Relaxed structures from a DFT study of Mg at the Σ13 (510)[001] symmetric tilt grain boundary in fcc Cu

They can include metastable forms and reference structures, such as a clean host or a free molecule. Learned potentials proposed many of the starting structures, and made any amorphous part.

A slab (203 Cu and 1 Mg atoms), relaxed in r2SCAN with the first 36 atoms held:
204
Lattice="10.727 0 0 0 9.1162 0 0 0 36.42" pbc="T T F"
Cu 0.897 6.409 17.013
Cu 4.473 6.409 17.013
Cu 8.048 6.409 17.013
Cu 2.685 8.138 17.146
Cu 6.261 8.138 17.146
Cu 9.836 8.138 17.146
Cu 0.897 0.931 17.391
Cu 4.473 0.931 17.391
Cu 8.048 0.931 17.391
Cu 2.685 2.721 17.74
Cu 6.261 2.721 17.74
Cu 9.836 2.721 17.74
Cu 2.685 0.624 18.911
Cu 6.261 0.624 18.911
Cu 9.836 0.624 18.911
Cu 0.897 4.307 18.859
Cu 4.473 4.307 18.859
Cu 8.048 4.307 18.859
Cu 2.685 6.146 18.915
Cu 6.261 6.146 18.915
Cu 9.836 6.146 18.915
Cu 0.897 7.982 18.912
Cu 4.473 7.982 18.912
Cu 8.048 7.982 18.912
Cu 2.685 2.747 20.052
Cu 6.261 2.747 20.052
Cu 9.836 2.747 20.052
Cu 0.897 0.942 20.418
Cu 4.473 0.942 20.418
Cu 8.048 0.942 20.418
Cu 2.685 8.139 20.676
Cu 6.261 8.139 20.676
Cu 9.836 8.139 20.676
Cu 0.897 6.412 20.809
Cu 4.473 6.412 20.809
Cu 8.048 6.412 20.809
Cu 8.055 8.627 6.485
Cu 0.871 8.683 6.486
Cu 4.513 8.684 6.486
Cu 6.32 1.232 6.795
Cu 9.79 1.231 6.795
Cu 2.692 1.26 6.789
Mg 2.692 4.818 7.012
Cu 0.832 2.905 7.106
Cu 4.55 2.905 7.106
Cu 8.056 3.002 7.116
Cu 6.248 4.724 7.422
Cu 9.862 4.726 7.423
Cu 8.054 6.463 7.727
Cu 0.823 6.54 7.753
Cu 4.561 6.54 7.752
Cu 2.692 8.185 8.03
Cu 6.3 8.227 8.098
Cu 9.81 8.225 8.098
Cu 0.897 0.88 8.495
Cu 4.486 0.88 8.496
Cu 8.055 0.9 8.506
Cu 2.691 2.672 8.786
Cu 6.28 2.655 8.836
Cu 9.831 2.655 8.836
Cu 0.915 4.415 9.104
Cu 4.469 4.416 9.103
Cu 8.055 4.411 9.142
Cu 2.692 6.149 9.446
Cu 6.281 6.144 9.496
Cu 9.83 6.144 9.496
Cu 0.904 7.9 9.859
Cu 4.48 7.9 9.859
Cu 8.056 7.895 9.87
Cu 2.692 0.536 10.205
Cu 6.268 0.541 10.234
Cu 9.843 0.541 10.234
Cu 0.91 2.309 10.562
Cu 4.472 2.309 10.561
Cu 8.055 2.305 10.593
Cu 6.263 4.045 10.915
Cu 9.846 4.045 10.915
Cu 2.692 4.051 10.883
Cu 0.908 5.78 11.229
Cu 4.473 5.78 11.229
Cu 8.054 5.779 11.256
Cu 2.69 7.535 11.584
Cu 6.263 7.535 11.596
Cu 9.845 7.534 11.596
Cu 0.908 0.192 11.961
Cu 4.471 0.193 11.961
Cu 8.053 0.188 11.973
Cu 2.689 1.953 12.328
Cu 6.258 1.952 12.339
Cu 9.848 1.952 12.339
Cu 0.908 3.702 12.679
Cu 4.469 3.702 12.679
Cu 8.052 3.702 12.691
Cu 2.688 5.44 12.999
Cu 6.258 5.441 13.007
Cu 9.846 5.441 13.008
Cu 0.905 7.177 13.331
Cu 4.472 7.177 13.331
Cu 8.052 7.178 13.339
Cu 2.688 8.926 13.691
Cu 6.259 8.925 13.692
Cu 9.843 8.925 13.692
Cu 0.904 1.595 14.07
Cu 4.471 1.595 14.07
Cu 8.051 1.594 14.069
Cu 2.687 3.385 14.449
Cu 6.259 3.386 14.449
Cu 9.842 3.386 14.449
Cu 0.902 5.127 14.8
Cu 4.472 5.127 14.8
Cu 8.051 5.128 14.8
Cu 2.687 6.802 15.11
Cu 6.26 6.802 15.111
Cu 9.84 6.802 15.111
Cu 0.899 8.53 15.427
Cu 4.473 8.53 15.427
Cu 8.05 8.531 15.427
Cu 2.686 1.22 15.749
Cu 6.261 1.221 15.747
Cu 9.838 1.221 15.747
Cu 0.898 3.088 16.154
Cu 4.473 3.088 16.154
Cu 8.049 3.087 16.152
Cu 2.685 4.82 16.669
Cu 6.26 4.819 16.667
Cu 9.836 4.819 16.667
Cu 2.685 4.825 21.163
Cu 6.26 4.825 21.164
Cu 9.836 4.825 21.164
Cu 0.898 3.093 21.657
Cu 4.473 3.093 21.657
Cu 8.049 3.093 21.657
Cu 2.685 1.237 22.054
Cu 6.261 1.238 22.054
Cu 9.836 1.237 22.054
Cu 0.898 8.541 22.382
Cu 4.473 8.541 22.382
Cu 8.049 8.541 22.383
Cu 2.685 6.806 22.713
Cu 6.261 6.807 22.714
Cu 9.836 6.807 22.714
Cu 0.897 5.13 23.021
Cu 4.473 5.13 23.021
Cu 8.049 5.13 23.021
Cu 2.686 3.392 23.364
Cu 6.261 3.392 23.364
Cu 9.837 3.392 23.364
Cu 0.898 1.601 23.74
Cu 4.474 1.601 23.74
Cu 8.05 1.601 23.74
Cu 2.687 8.937 24.112
Cu 6.262 8.937 24.112
Cu 9.838 8.937 24.112
Cu 0.899 7.186 24.479
Cu 4.475 7.186 24.48
Cu 8.051 7.186 24.48
Cu 2.688 5.441 24.821
Cu 6.263 5.441 24.821
Cu 9.839 5.441 24.821
Cu 0.9 3.707 25.138
Cu 4.476 3.707 25.138
Cu 8.052 3.707 25.139
Cu 2.689 1.966 25.475
Cu 6.264 1.966 25.476
Cu 9.84 1.966 25.476
Cu 0.9 0.203 25.845
Cu 4.476 0.203 25.845
Cu 8.052 0.203 25.844
Cu 2.689 7.545 26.218
Cu 6.265 7.544 26.218
Cu 9.84 7.544 26.218
Cu 0.9 5.791 26.581
Cu 4.476 5.791 26.582
Cu 8.052 5.791 26.582
Cu 2.688 4.056 26.927
Cu 6.264 4.056 26.927
Cu 9.839 4.056 26.927
Cu 0.901 2.325 27.252
Cu 4.476 2.325 27.252
Cu 8.052 2.325 27.252
Cu 2.688 0.57 27.578
Cu 6.264 0.57 27.578
Cu 9.839 0.569 27.578
Cu 0.9 7.915 27.933
Cu 4.476 7.915 27.933
Cu 8.052 7.915 27.933
Cu 2.687 6.099 28.361
Cu 6.262 6.099 28.361
Cu 9.838 6.099 28.361
Cu 0.899 4.376 28.698
Cu 4.475 4.376 28.698
Cu 8.051 4.376 28.699
Cu 2.688 2.633 28.968
Cu 6.263 2.633 28.968
Cu 9.839 2.634 28.968
Cu 0.9 0.897 29.285
Cu 4.476 0.897 29.285
Cu 8.051 0.897 29.285
Cu 2.688 8.277 29.611
Cu 6.263 8.277 29.611
Cu 9.839 8.277 29.611
Cu 0.899 6.571 29.935
Cu 4.475 6.571 29.935
Cu 8.051 6.571 29.935

A slab (203 Cu and 1 Mg atoms), relaxed in r2SCAN with the first 36 atoms held:
204
Lattice="10.727 0 0 0 9.1162 0 0 0 36.42" pbc="T T F"
Cu 0.897 6.409 17.013
Cu 4.473 6.409 17.013
Cu 8.048 6.409 17.013
Cu 2.685 8.138 17.146
Cu 6.261 8.138 17.146
Cu 9.836 8.138 17.146
Cu 0.897 0.931 17.391
Cu 4.473 0.931 17.391
Cu 8.048 0.931 17.391
Cu 2.685 2.721 17.74
Cu 6.261 2.721 17.74
Cu 9.836 2.721 17.74
Cu 2.685 0.624 18.911
Cu 6.261 0.624 18.911
Cu 9.836 0.624 18.911
Cu 0.897 4.307 18.859
Cu 4.473 4.307 18.859
Cu 8.048 4.307 18.859
Cu 2.685 6.146 18.915
Cu 6.261 6.146 18.915
Cu 9.836 6.146 18.915
Cu 0.897 7.982 18.912
Cu 4.473 7.982 18.912
Cu 8.048 7.982 18.912
Cu 2.685 2.747 20.052
Cu 6.261 2.747 20.052
Cu 9.836 2.747 20.052
Cu 0.897 0.942 20.418
Cu 4.473 0.942 20.418
Cu 8.048 0.942 20.418
Cu 2.685 8.139 20.676
Cu 6.261 8.139 20.676
Cu 9.836 8.139 20.676
Cu 0.897 6.412 20.809
Cu 4.473 6.412 20.809
Cu 8.048 6.412 20.809
Cu 4.552 8.622 6.489
Cu 7.983 8.621 6.489
Cu 0.903 8.684 6.477
Mg 0.904 3.059 6.704
Cu 2.774 1.166 6.796
Cu 9.76 1.165 6.795
Cu 6.268 1.27 6.797
Cu 4.458 2.989 7.106
Cu 8.077 2.99 7.106
Cu 6.267 4.707 7.438
Cu 2.769 4.807 7.454
Cu 9.766 4.807 7.454
Cu 0.904 6.461 7.688
Cu 4.538 6.487 7.746
Cu 7.997 6.486 7.746
Cu 2.708 8.167 8.051
Cu 6.267 8.227 8.128
Cu 9.825 8.167 8.051
Cu 0.903 0.905 8.449
Cu 4.494 0.891 8.499
Cu 8.041 0.891 8.499
Cu 2.681 2.665 8.783
Cu 6.268 2.655 8.826
Cu 9.854 2.665 8.783
Cu 0.904 4.415 9.097
Cu 4.493 4.404 9.161
Cu 8.043 4.404 9.161
Cu 6.268 6.142 9.511
Cu 2.696 6.155 9.496
Cu 9.839 6.155 9.496
Cu 0.904 7.893 9.821
Cu 4.476 7.898 9.867
Cu 8.059 7.897 9.866
Cu 2.684 0.539 10.194
Cu 6.268 0.543 10.243
Cu 9.852 0.54 10.194
Cu 0.904 2.307 10.538
Cu 4.472 2.3 10.576
Cu 8.062 2.3 10.576
Cu 2.684 4.042 10.899
Cu 6.267 4.037 10.93
Cu 9.852 4.042 10.899
Cu 0.903 5.784 11.237
Cu 4.474 5.782 11.256
Cu 8.059 5.782 11.256
Cu 2.681 7.542 11.588
Cu 6.267 7.538 11.601
Cu 9.851 7.542 11.588
Cu 0.902 0.191 11.947
Cu 4.466 0.19 11.963
Cu 8.065 0.19 11.964
Cu 2.68 1.947 12.326
Cu 6.265 1.947 12.342
Cu 9.85 1.947 12.326
Cu 0.901 3.697 12.675
Cu 4.468 3.698 12.684
Cu 8.061 3.698 12.685
Cu 2.683 5.441 13.004
Cu 6.264 5.442 13.012
Cu 9.846 5.441 13.004
Cu 0.901 7.181 13.336
Cu 4.471 7.181 13.338
Cu 8.057 7.181 13.337
Cu 2.682 8.925 13.693
Cu 6.263 8.926 13.69
Cu 9.845 8.925 13.693
Cu 0.9 1.592 14.068
Cu 4.47 1.593 14.067
Cu 8.056 1.593 14.067
Cu 2.684 3.384 14.447
Cu 6.263 3.385 14.446
Cu 9.842 3.384 14.447
Cu 0.899 5.125 14.799
Cu 4.473 5.127 14.798
Cu 8.053 5.127 14.798
Cu 2.685 6.801 15.112
Cu 6.262 6.803 15.111
Cu 9.839 6.801 15.112
Cu 0.898 8.53 15.43
Cu 4.474 8.532 15.427
Cu 8.05 8.532 15.427
Cu 2.685 1.221 15.748
Cu 6.262 1.222 15.745
Cu 9.838 1.221 15.748
Cu 0.898 3.087 16.154
Cu 4.473 3.087 16.152
Cu 8.05 3.087 16.151
Cu 2.685 4.819 16.667
Cu 6.26 4.819 16.665
Cu 9.836 4.819 16.668
Cu 2.685 4.825 21.163
Cu 6.26 4.825 21.164
Cu 9.836 4.825 21.164
Cu 0.898 3.093 21.657
Cu 4.473 3.093 21.657
Cu 8.049 3.093 21.657
Cu 2.685 1.238 22.054
Cu 6.261 1.238 22.054
Cu 9.836 1.237 22.054
Cu 0.898 8.541 22.382
Cu 4.473 8.541 22.383
Cu 8.049 8.541 22.383
Cu 2.685 6.807 22.714
Cu 6.26 6.807 22.714
Cu 9.836 6.807 22.714
Cu 0.897 5.13 23.021
Cu 4.473 5.13 23.021
Cu 8.048 5.13 23.021
Cu 2.686 3.392 23.364
Cu 6.261 3.392 23.364
Cu 9.837 3.392 23.364
Cu 0.898 1.601 23.74
Cu 4.474 1.601 23.74
Cu 8.05 1.601 23.741
Cu 2.687 8.937 24.112
Cu 6.262 8.937 24.112
Cu 9.838 8.937 24.112
Cu 0.899 7.186 24.479
Cu 4.475 7.186 24.48
Cu 8.051 7.186 24.48
Cu 2.688 5.441 24.821
Cu 6.263 5.441 24.821
Cu 9.839 5.441 24.821
Cu 0.9 3.707 25.138
Cu 4.476 3.707 25.139
Cu 8.052 3.707 25.139
Cu 2.689 1.966 25.476
Cu 6.264 1.966 25.476
Cu 9.84 1.966 25.476
Cu 0.9 0.203 25.845
Cu 4.476 0.203 25.845
Cu 8.051 0.204 25.845
Cu 2.689 7.545 26.218
Cu 6.264 7.544 26.218
Cu 9.84 7.544 26.218
Cu 0.9 5.792 26.582
Cu 4.476 5.791 26.582
Cu 8.052 5.791 26.581
Cu 2.688 4.056 26.927
Cu 6.264 4.056 26.927
Cu 9.839 4.056 26.927
Cu 0.901 2.325 27.252
Cu 4.476 2.325 27.252
Cu 8.052 2.325 27.252
Cu 2.688 0.57 27.578
Cu 6.263 0.57 27.578
Cu 9.839 0.57 27.578
Cu 0.9 7.915 27.933
Cu 4.476 7.915 27.933
Cu 8.051 7.915 27.933
Cu 2.687 6.099 28.361
Cu 6.262 6.099 28.362
Cu 9.838 6.1 28.361
Cu 0.899 4.376 28.698
Cu 4.475 4.376 28.699
Cu 8.051 4.376 28.699
Cu 2.688 2.634 28.968
Cu 6.263 2.634 28.968
Cu 9.839 2.634 28.968
Cu 0.9 0.897 29.285
Cu 4.476 0.897 29.285
Cu 8.051 0.897 29.285
Cu 2.688 8.277 29.612
Cu 6.263 8.277 29.612
Cu 9.839 8.277 29.612
Cu 0.899 6.571 29.936
Cu 4.475 6.571 29.936
Cu 8.051 6.571 29.936

A slab (204 Cu and 1 Mg atoms), relaxed in r2SCAN with the first 36 atoms held:
205
Lattice="10.727 0 0 0 9.1162 0 0 0 36.42" pbc="T T F"
Cu 0.897 6.409 17.013
Cu 4.473 6.409 17.013
Cu 8.048 6.409 17.013
Cu 2.685 8.138 17.146
Cu 6.261 8.138 17.146
Cu 9.836 8.138 17.146
Cu 0.897 0.931 17.391
Cu 4.473 0.931 17.391
Cu 8.048 0.931 17.391
Cu 2.685 2.721 17.74
Cu 6.261 2.721 17.74
Cu 9.836 2.721 17.74
Cu 2.685 0.624 18.911
Cu 6.261 0.624 18.911
Cu 9.836 0.624 18.911
Cu 0.897 4.307 18.859
Cu 4.473 4.307 18.859
Cu 8.048 4.307 18.859
Cu 2.685 6.146 18.915
Cu 6.261 6.146 18.915
Cu 9.836 6.146 18.915
Cu 0.897 7.982 18.912
Cu 4.473 7.982 18.912
Cu 8.048 7.982 18.912
Cu 2.685 2.747 20.052
Cu 6.261 2.747 20.052
Cu 9.836 2.747 20.052
Cu 0.897 0.942 20.418
Cu 4.473 0.942 20.418
Cu 8.048 0.942 20.418
Cu 2.685 8.139 20.676
Cu 6.261 8.139 20.676
Cu 9.836 8.139 20.676
Cu 0.897 6.412 20.809
Cu 4.473 6.412 20.809
Cu 8.048 6.412 20.809
Mg 2.689 6.824 5.815
Cu 0.862 8.667 6.482
Cu 4.521 8.667 6.483
Cu 8.055 8.674 6.489
Cu 2.692 1.238 6.766
Cu 6.277 1.268 6.799
Cu 9.833 1.268 6.799
Cu 0.908 2.988 7.101
Cu 4.476 2.987 7.101
Cu 8.055 2.995 7.113
Cu 2.692 4.715 7.413
Cu 6.271 4.721 7.422
Cu 9.838 4.72 7.421
Cu 0.867 6.462 7.692
Cu 4.514 6.463 7.693
Cu 8.055 6.476 7.718
Cu 2.691 8.23 8.073
Cu 6.282 8.213 8.081
Cu 9.828 8.213 8.081
Cu 0.898 0.91 8.489
Cu 4.486 0.91 8.49
Cu 8.056 0.905 8.493
Cu 2.692 2.649 8.814
Cu 6.266 2.664 8.826
Cu 9.844 2.664 8.826
Cu 0.905 4.408 9.142
Cu 4.48 4.409 9.141
Cu 8.056 4.412 9.14
Cu 6.271 6.145 9.478
Cu 9.84 6.145 9.479
Cu 2.692 6.151 9.482
Cu 0.904 7.893 9.829
Cu 4.481 7.892 9.829
Cu 8.056 7.895 9.853
Cu 2.692 0.535 10.212
Cu 6.268 0.54 10.221
Cu 9.843 0.541 10.221
Cu 0.904 2.304 10.582
Cu 4.479 2.304 10.581
Cu 8.055 2.305 10.581
Cu 2.691 4.046 10.903
Cu 6.268 4.047 10.918
Cu 9.842 4.046 10.918
Cu 0.902 5.787 11.24
Cu 4.479 5.786 11.24
Cu 8.055 5.783 11.248
Cu 2.691 7.538 11.591
Cu 6.263 7.535 11.584
Cu 9.845 7.536 11.584
Cu 0.904 0.182 11.954
Cu 4.476 0.182 11.954
Cu 8.054 0.186 11.962
Cu 2.69 1.948 12.331
Cu 6.264 1.948 12.337
Cu 9.841 1.948 12.337
Cu 0.902 3.705 12.685
Cu 4.476 3.704 12.685
Cu 8.052 3.703 12.69
Cu 2.689 5.442 13.002
Cu 6.264 5.443 13.011
Cu 9.841 5.443 13.011
Cu 0.901 7.178 13.335
Cu 4.477 7.179 13.334
Cu 8.052 7.179 13.333
Cu 2.688 8.926 13.694
Cu 6.262 8.923 13.69
Cu 9.841 8.923 13.689
Cu 0.901 1.591 14.065
Cu 4.474 1.59 14.065
Cu 8.051 1.591 14.068
Cu 2.688 3.385 14.447
Cu 6.262 3.385 14.448
Cu 9.84 3.384 14.449
Cu 0.901 5.127 14.801
Cu 4.473 5.128 14.802
Cu 8.051 5.127 14.803
Cu 2.687 6.802 15.109
Cu 6.263 6.803 15.113
Cu 9.838 6.803 15.113
Cu 0.898 8.53 15.428
Cu 4.474 8.53 15.428
Cu 8.05 8.531 15.427
Cu 6.261 1.22 15.746
Cu 9.838 1.22 15.746
Cu 2.686 1.221 15.751
Cu 0.898 3.084 16.15
Cu 4.473 3.084 16.15
Cu 8.049 3.086 16.152
Cu 2.684 4.819 16.669
Cu 6.26 4.819 16.667
Cu 9.837 4.819 16.667
Cu 2.684 4.826 21.162
Cu 6.261 4.825 21.162
Cu 9.835 4.825 21.163
Cu 0.898 3.094 21.656
Cu 4.473 3.094 21.655
Cu 8.049 3.093 21.658
Cu 2.685 1.237 22.052
Cu 6.261 1.237 22.054
Cu 9.836 1.238 22.054
Cu 0.897 8.54 22.381
Cu 4.474 8.54 22.381
Cu 8.049 8.541 22.384
Cu 2.685 6.806 22.713
Cu 6.261 6.806 22.713
Cu 9.836 6.806 22.713
Cu 0.897 5.13 23.02
Cu 4.473 5.13 23.02
Cu 8.048 5.13 23.021
Cu 2.686 3.392 23.363
Cu 6.261 3.392 23.363
Cu 9.837 3.392 23.364
Cu 0.899 1.601 23.739
Cu 4.474 1.601 23.739
Cu 8.05 1.601 23.74
Cu 2.687 8.937 24.11
Cu 6.262 8.937 24.112
Cu 9.839 8.937 24.112
Cu 0.9 7.186 24.479
Cu 4.475 7.185 24.479
Cu 8.051 7.185 24.48
Cu 2.688 5.441 24.821
Cu 6.263 5.441 24.821
Cu 9.839 5.441 24.821
Cu 0.9 3.707 25.138
Cu 4.476 3.707 25.138
Cu 8.052 3.707 25.138
Cu 2.689 1.965 25.475
Cu 6.264 1.966 25.475
Cu 9.84 1.966 25.475
Cu 0.901 0.203 25.844
Cu 4.475 0.203 25.844
Cu 8.052 0.203 25.844
Cu 2.689 7.545 26.218
Cu 6.265 7.544 26.218
Cu 9.84 7.544 26.218
Cu 0.901 5.791 26.581
Cu 4.476 5.791 26.581
Cu 8.052 5.791 26.581
Cu 2.688 4.056 26.927
Cu 6.264 4.056 26.927
Cu 9.839 4.056 26.927
Cu 0.901 2.325 27.251
Cu 4.476 2.325 27.252
Cu 8.052 2.325 27.251
Cu 2.688 0.569 27.578
Cu 6.263 0.57 27.578
Cu 9.839 0.569 27.577
Cu 0.9 7.915 27.933
Cu 4.476 7.915 27.933
Cu 8.052 7.914 27.933
Cu 2.687 6.1 28.361
Cu 6.263 6.099 28.362
Cu 9.838 6.099 28.361
Cu 0.899 4.376 28.698
Cu 4.475 4.376 28.698
Cu 8.051 4.376 28.698
Cu 2.688 2.633 28.967
Cu 6.264 2.634 28.967
Cu 9.839 2.633 28.967
Cu 0.9 0.897 29.284
Cu 4.476 0.897 29.284
Cu 8.051 0.897 29.284
Cu 2.688 8.277 29.611
Cu 6.264 8.277 29.611
Cu 9.839 8.277 29.611
Cu 0.899 6.571 29.935
Cu 4.475 6.571 29.935
Cu 8.051 6.571 29.935
